Relaxed point defects in Ba7Sr5Mo4N16 (P21)

Each is one defect in a periodic cell, named by the atoms that it adds and removes. Nearby atoms may have rearranged, and its site needn't be the most stable one. Unless it was free, the lattice is the bulk crystal's, which may come from another functional.

Zr in place of one Mo atom (Ba14Mo7N32Sr10Zr, charge -2), loosely relaxed in r2SCAN:
64
Lattice="10.0159 0 0.0034 0 10.6126 0 -0.0253 0 12.0148" pbc="T T T"
N 6.747 9.871 0.227
N 9.252 3.025 0.309
N 4.324 8.075 0.456
Sr 7.204 1.58 1.219
Sr 2.177 9.471 1.247
Zr 0.496 1.823 1.357
Ba 0.535 5.277 1.406
Ba 5.668 5.742 1.401
Mo 5.499 9.184 1.415
Sr 8.743 8.595 1.69
Ba 3.796 2.574 1.784
N 4.482 10.505 2.25
N 9.331 0.381 2.253
N 6.372 8.113 2.664
N 1.365 3.055 2.755
N 6.304 2.848 3.333
N 1.194 8.207 3.285
N 9.397 5.823 3.842
N 4.555 5.302 3.892
Ba 8.849 3.181 4.204
Ba 3.74 7.923 4.22
Ba 5.67 0.456 4.609
Mo 5.52 3.904 4.649
Mo 0.406 7.161 4.598
Ba 0.464 10.596 4.551
Sr 7.156 6.873 4.749
Sr 2.221 4.187 4.771
N 4.356 2.816 5.63
N 9.27 8.236 5.614
N 6.801 4.562 5.843
N 1.73 6.506 5.764
N 3.248 9.882 6.223
N 8.238 1.182 6.273
N 0.693 2.945 6.418
N 5.694 8.12 6.432
Sr 2.81 1.577 7.255
Sr 7.821 9.487 7.293
Mo 9.562 1.86 7.418
Ba 9.444 5.301 7.426
Ba 4.387 5.749 7.405
Mo 4.521 9.207 7.402
Ba 1.204 8.491 7.75
Ba 6.244 2.569 7.84
N 0.553 0.495 8.163
N 5.521 10.555 8.194
N 8.79 2.929 8.726
N 3.693 8.129 8.683
N 3.608 2.909 9.29
N 8.745 8.222 9.324
N 5.445 5.307 9.832
N 0.464 5.753 9.909
Ba 6.201 7.955 10.25
Sr 1.235 3.229 10.357
Ba 9.547 0.062 10.628
Mo 4.456 3.927 10.6
Ba 4.252 0.485 10.652
Sr 7.822 4.22 10.734
Mo 9.501 7.161 10.66
Sr 2.799 6.871 10.773
N 5.637 2.829 11.54
N 0.657 8.216 11.653
N 3.174 4.576 11.794
N 8.155 6.56 11.799
N 1.846 1.056 11.968

Zr in place of one Mo atom (Ba14Mo7N32Sr10Zr, atomic moments summing to 1.3 μB), loosely relaxed in r2SCAN:
64
Lattice="10.0159 0 0.0034 0 10.6126 0 -0.0253 0 12.0148" pbc="T T T"
N 1.785 1.24 0.153
N 6.842 9.879 0.184
N 9.34 2.945 0.364
N 4.367 8.125 0.421
Sr 7.181 1.575 1.238
Sr 2.219 9.547 1.207
Mo 0.475 1.849 1.342
Ba 0.599 5.293 1.286
Ba 5.757 5.785 1.414
Mo 5.546 9.232 1.365
Sr 8.762 8.546 1.679
Ba 3.795 2.617 1.768
N 4.563 -0.001 2.13
N 9.496 0.449 2.065
N 1.248 2.891 2.687
N 6.37 8.216 2.688
N 1.261 8.312 3.16
N 6.301 2.836 3.332
N 9.179 5.845 3.492
N 4.501 5.272 3.841
Ba 3.779 7.92 4.174
Ba 8.8 3.228 4.255
Zr 0.402 7.092 4.535
Ba 5.625 0.459 4.62
Mo 5.5 3.908 4.628
Ba 0.499 10.609 4.579
Sr 2.229 4.085 4.763
Sr 7.104 6.92 4.769
N 4.328 2.82 5.607
N 9.24 8.267 5.667
N 6.789 4.574 5.795
N 1.782 6.279 5.94
N 3.185 9.851 6.195
N 8.24 1.199 6.295
N 0.716 2.906 6.425
N 5.651 8.13 6.439
Sr 2.832 1.558 7.282
Sr 7.795 9.505 7.307
Mo 9.566 1.855 7.441
Ba 4.381 5.761 7.393
Mo 4.473 9.21 7.39
Ba 9.505 5.312 7.521
Ba 6.247 2.596 7.801
Ba 1.168 8.538 7.789
N 0.535 0.494 8.229
N 5.449 10.593 8.166
N 3.666 8.163 8.707
N 8.803 2.937 8.755
N 3.627 2.854 9.349
N 8.752 8.182 9.344
N 5.476 5.262 9.841
N 0.469 5.716 10.017
Ba 6.202 7.895 10.227
Sr 1.259 3.202 10.343
Ba 4.365 0.47 10.622
Mo 4.476 3.907 10.63
Ba 9.384 0.036 10.656
Mo 9.507 7.158 10.701
Sr 7.817 4.198 10.761
Sr 2.813 6.875 10.798
N 5.665 2.813 11.58
N 0.642 8.261 11.675
N 3.188 4.565 11.809
N 8.177 6.531 11.847

Zr in place of one Mo atom (Ba14Mo7N32Sr10Zr, charge +2), loosely relaxed in r2SCAN:
64
Lattice="10.0159 0 0.0034 0 10.6126 0 -0.0253 0 12.0148" pbc="T T T"
N 6.772 9.864 0.134
N 1.773 1.212 0.238
N 9.286 2.839 0.346
N 4.321 8.063 0.467
Ba 0.698 5.191 1.18
Sr 2.196 9.531 1.199
Sr 7.119 1.546 1.251
Ba 5.716 5.71 1.265
Mo 0.431 1.813 1.385
Mo 5.54 9.178 1.356
Sr 8.748 8.533 1.597
Ba 3.743 2.567 1.782
N 9.528 0.362 2.13
N 4.554 10.517 2.163
N 1.133 2.918 2.722
N 6.436 8.142 2.661
N 1.102 7.997 3.021
N 6.33 2.785 3.334
N 0.252 7.109 3.382
N 4.365 5.1 3.584
Ba 4.044 7.7 3.974
Ba 8.746 3.227 4.384
Mo 5.478 3.938 4.514
Ba 5.618 0.47 4.631
Ba 0.435 0.224 4.683
Sr 2.22 4.107 4.784
Sr 7.447 7.095 4.828
Zr 1.159 7.71 5.312
N 4.372 2.871 5.585
N 6.816 4.735 5.569
N 9.403 8.22 6.038
N 2.743 9.403 6.041
N 1.848 6.114 6.201
N 5.581 8.156 6.251
N 8.26 1.129 6.35
N 0.688 2.812 6.369
Sr 2.843 1.567 7.249
Mo 4.28 9.118 7.19
Ba 4.328 5.716 7.373
Sr 7.684 9.473 7.353
Mo 9.56 1.894 7.508
Ba 9.606 5.443 7.587
Ba 6.225 2.668 7.721
N 5.068 0.082 7.752
Ba 1.127 8.784 8.363
N 0.611 0.724 8.49
N 8.743 3.047 8.693
N 3.745 8.185 8.693
N 3.62 2.822 9.304
N 8.637 8.081 9.38
N 5.409 5.243 9.898
N 0.429 5.663 10.142
Ba 6.135 7.811 10.229
Sr 1.22 3.069 10.307
Ba 4.336 0.427 10.5
Mo 4.428 3.849 10.629
Ba 9.248 0.054 10.784
Sr 7.8 4.182 10.756
Sr 2.813 6.796 10.771
Mo 9.457 7.121 10.753
N 5.618 2.757 11.575
N 0.632 8.302 11.591
N 3.118 4.488 11.804
N 8.181 6.506 11.961

Zr in place of one Mo atom (Ba14Mo7N32Sr10Zr, charge +4), loosely relaxed in r2SCAN:
64
Lattice="10.0159 0 0.0034 0 10.6126 0 -0.0253 0 12.0148" pbc="T T T"
N 6.579 9.813 0.147
N 1.733 0.977 0.414
N 9.252 2.626 0.554
Sr 8.631 8.497 0.738
N 4.422 7.861 0.866
Sr 7.073 1.463 1.347
Sr 2.153 9.265 1.342
Ba 0.588 5.202 1.376
Mo 0.424 1.596 1.539
Ba 5.584 5.495 1.539
Mo 5.605 9.099 1.557
Ba 3.722 2.366 1.88
N 4.576 10.369 2.402
N 9.621 0.056 2.457
N 1.206 2.682 2.831
N 6.973 8.356 2.762
N 0.78 7.667 3.076
N 6.22 2.962 3.367
Zr 8.993 8.903 3.535
N 0.916 6.646 3.955
N 4.51 5.418 4.054
Ba 3.594 7.915 4.169
Ba 8.734 3.227 4.339
N 9.948 5.852 4.267
Mo 5.438 3.944 4.744
Sr 2.135 4.253 4.718
Ba 5.669 0.49 4.806
Ba 1.058 0.502 4.903
Sr 7.048 6.852 4.916
N 9.129 8.894 5.419
N 4.244 2.858 5.663
N 6.764 4.56 5.921
N 3.174 9.786 6.164
N 8.231 1.444 6.388
N 0.748 3.058 6.467
N 5.663 8.09 6.488
Sr 7.814 9.692 7.335
Sr 2.928 1.593 7.424
Ba 9.293 5.302 7.37
Mo 4.482 9.199 7.391
Mo 9.619 1.978 7.484
Ba 4.439 5.707 7.606
Ba 1.138 8.512 7.559
Ba 6.284 2.634 7.929
N 5.399 0.047 8.092
N 0.581 0.501 8.083
N 3.707 8.187 8.734
N 8.919 2.972 8.899
N 8.847 8.21 9.266
N 3.576 2.814 9.496
N 0.89 5.907 9.469
N 5.421 5.206 10.026
Ba 6.331 7.761 10.169
Sr 1.23 3.441 10.298
Mo 9.8 7.067 10.396
Ba 9.75 0.094 10.484
Ba 4.357 0.351 10.62
Mo 4.407 3.826 10.795
Sr 3.007 6.859 10.821
Sr 7.741 4.003 10.901
N 0.85 8.162 11.478
N 8.564 6.263 11.573
N 5.577 2.73 11.756
N 3.092 4.497 11.949

Zr in place of one Mo atom (Ba14Mo7N32Sr10Zr, charge -1, atomic moments summing to 0.7 μB), loosely relaxed in r2SCAN:
64
Lattice="10.0159 0 0.0034 0 10.6126 0 -0.0253 0 12.0148" pbc="T T T"
N 1.783 1.246 0.15
N 6.838 9.885 0.171
N 9.331 2.955 0.354
N 4.374 8.117 0.419
Sr 7.181 1.571 1.244
Sr 2.201 9.522 1.23
Mo 0.468 1.86 1.335
Ba 0.559 5.334 1.341
Ba 5.758 5.785 1.414
Mo 5.555 9.227 1.361
Sr 8.806 8.524 1.713
Ba 3.786 2.62 1.769
N 9.481 0.459 2.036
N 4.573 10.608 2.129
N 1.246 2.891 2.682
N 6.379 8.203 2.674
N 1.268 8.347 3.192
N 6.3 2.811 3.343
N 9.195 5.793 3.571
N 4.473 5.231 3.799
Ba 3.751 7.898 4.177
Ba 8.799 3.253 4.263
Zr 0.402 7.098 4.546
Ba 5.616 0.44 4.622
Mo 5.477 3.892 4.621
Ba 0.502 10.574 4.551
Sr 2.208 4.104 4.752
Sr 7.138 6.913 4.769
N 4.303 2.799 5.592
N 9.216 8.3 5.655
N 6.733 4.576 5.806
N 1.804 6.299 5.944
N 3.184 9.862 6.22
N 8.223 1.227 6.318
N 0.712 2.936 6.44
N 5.654 8.139 6.45
Sr 2.818 1.564 7.282
Sr 7.801 9.511 7.292
Mo 9.561 1.877 7.448
Ba 4.374 5.767 7.386
Mo 4.476 9.216 7.405
Ba 9.491 5.344 7.489
Ba 6.236 2.604 7.799
Ba 1.157 8.537 7.785
N 0.529 0.517 8.242
N 5.447 10.599 8.192
N 3.67 8.16 8.715
N 8.795 2.963 8.757
N 8.736 8.189 9.336
N 3.614 2.857 9.354
N 5.48 5.259 9.84
N 0.479 5.737 9.976
Ba 6.203 7.898 10.225
Sr 1.245 3.228 10.356
Ba 4.338 0.465 10.638
Mo 4.477 3.907 10.629
Ba 9.39 0.023 10.663
Mo 9.511 7.164 10.681
Sr 7.819 4.209 10.759
Sr 2.806 6.878 10.798
N 5.666 2.811 11.579
N 0.65 8.27 11.638
N 3.198 4.571 11.808
N 8.188 6.534 11.837

Zr in place of one Mo atom (Ba14Mo7N32Sr10Zr, charge +1, atomic moments summing to 0.6 μB), loosely relaxed in r2SCAN:
64
Lattice="10.0159 0 0.0034 0 10.6126 0 -0.0253 0 12.0148" pbc="T T T"
N 6.763 9.881 0.121
N 1.765 1.194 0.247
N 9.297 2.864 0.351
N 4.333 8.068 0.457
Sr 7.135 1.547 1.244
Ba 0.724 5.264 1.265
Ba 5.721 5.726 1.274
Mo 5.546 9.188 1.35
Sr 2.174 9.479 1.276
Mo 0.431 1.828 1.39
Sr 8.801 8.51 1.667
Ba 3.749 2.568 1.77
N 9.479 0.414 2.145
N 4.552 10.519 2.169
N 1.156 2.921 2.724
N 6.435 8.152 2.655
N 1.09 7.89 2.987
N 6.333 2.781 3.333
N 0.165 6.948 3.372
N 4.375 5.099 3.586
Ba 4.008 7.704 3.964
Ba 8.766 3.228 4.371
Mo 5.487 3.937 4.516
Ba 5.628 0.465 4.635
Ba 0.422 0.177 4.68
Sr 2.211 4.137 4.783
Sr 7.501 7.099 4.788
Zr 1.073 7.653 5.229
N 4.375 2.878 5.59
N 6.826 4.734 5.567
N 2.763 9.416 6.018
N 9.387 8.256 6.06
N 1.829 6.12 6.225
N 5.59 8.167 6.25
N 8.252 1.146 6.349
N 0.687 2.825 6.379
Sr 2.838 1.566 7.245
Mo 4.284 9.13 7.18
Ba 4.319 5.738 7.355
Sr 7.681 9.486 7.363
Mo 9.562 1.889 7.507
Ba 9.605 5.428 7.587
Ba 6.226 2.677 7.727
N 5.064 0.1 7.752
Ba 1.12 8.724 8.292
N 0.605 0.691 8.459
N 8.753 3.031 8.714
N 3.746 8.191 8.686
N 3.609 2.817 9.313
N 8.63 8.123 9.408
N 5.439 5.23 9.867
N 0.432 5.692 10.122
Ba 6.138 7.812 10.23
Sr 1.222 3.107 10.34
Ba 4.302 0.418 10.509
Mo 4.444 3.854 10.617
Ba 9.283 0.036 10.786
Sr 7.817 4.192 10.765
Sr 2.802 6.817 10.774
Mo 9.456 7.138 10.761
N 5.627 2.76 11.568
N 0.635 8.307 11.602
N 3.15 4.512 11.794
N 8.178 6.512 11.958

Zr in place of one Mo atom (Ba14Mo7N32Sr10Zr, charge +3, atomic moments summing to 0.6 μB), loosely relaxed in r2SCAN:
64
Lattice="10.0159 0 0.0034 0 10.6126 0 -0.0253 0 12.0148" pbc="T T T"
N 1.783 1.212 0.225
N 6.751 9.863 0.167
N 9.293 2.82 0.347
N 4.308 8.063 0.485
Ba 0.733 5.149 1.107
Sr 2.195 9.544 1.181
Sr 7.121 1.558 1.251
Ba 5.706 5.691 1.267
Mo 0.44 1.793 1.38
Mo 5.51 9.182 1.383
Sr 8.671 8.572 1.553
Ba 3.756 2.57 1.774
N 9.573 0.317 2.125
N 4.513 10.509 2.191
N 1.135 2.895 2.722
N 6.427 8.145 2.68
N 1.079 7.865 2.994
N 6.334 2.79 3.34
N 0.233 7.054 3.35
N 4.339 5.094 3.574
Ba 4.103 7.679 3.964
Ba 8.743 3.246 4.387
Mo 5.466 3.944 4.504
Ba 5.616 0.481 4.643
Ba 0.423 0.287 4.698
Sr 2.21 4.116 4.78
Sr 7.438 7.102 4.848
Zr 1.26 7.784 5.368
N 4.361 2.888 5.58
N 6.795 4.754 5.562
N 9.455 8.202 6.015
N 2.723 9.376 6.052
N 1.861 6.157 6.199
N 5.594 8.149 6.275
N 8.271 1.129 6.363
N 0.693 2.835 6.372
Sr 2.854 1.571 7.246
Mo 4.292 9.111 7.205
Ba 4.372 5.709 7.389
Sr 7.699 9.471 7.353
Mo 9.57 1.911 7.511
Ba 9.608 5.472 7.585
N 5.08 0.073 7.744
Ba 6.226 2.651 7.72
Ba 1.134 8.821 8.436
N 0.622 0.747 8.503
N 8.748 3.066 8.683
N 3.76 8.197 8.711
N 3.637 2.829 9.292
N 8.653 8.087 9.384
N 5.418 5.257 9.908
N 0.432 5.663 10.145
Ba 6.147 7.83 10.243
Sr 1.236 3.064 10.285
Ba 4.361 0.429 10.494
Mo 4.439 3.85 10.622
Ba 9.225 0.078 10.788
Sr 7.805 4.181 10.754
Sr 2.818 6.792 10.786
Mo 9.464 7.12 10.762
N 5.627 2.754 11.565
N 0.627 8.301 11.62
N 3.123 4.481 11.794
N 8.182 6.508 11.963
